Relaxed crystal structures

LuYO3 (P3m1), relaxed in r2SCAN:
{"group": "P3m1", "cell": {"a": 3.612, "c": 5.8}, "sites": [["Y", "1b", "1/3", "2/3", 0.25], ["Lu", "1c", "2/3", "1/3", 0.7517], ["O", "1a", 0, 0, 0.0081], ["O", "1b", "1/3", "2/3", 0.6602], ["O", "1c", "2/3", "1/3", 0.3666]]}

YZn3P3 (Cmcm), relaxed in r2SCAN:
{"group": "Cmcm", "cell": {"a": 3.969, "b": 6.885, "c": 19.77}, "sites": [["Y", "4a", 0, 0, 0], ["Zn", "4c", 0, 0.3062, 0.25], ["Zn", "8f", 0, 0.3319, 0.6292], ["P", "4c", 0, 0.6383, 0.25], ["P", "8f", 0, 0.3339, 0.0849]]}
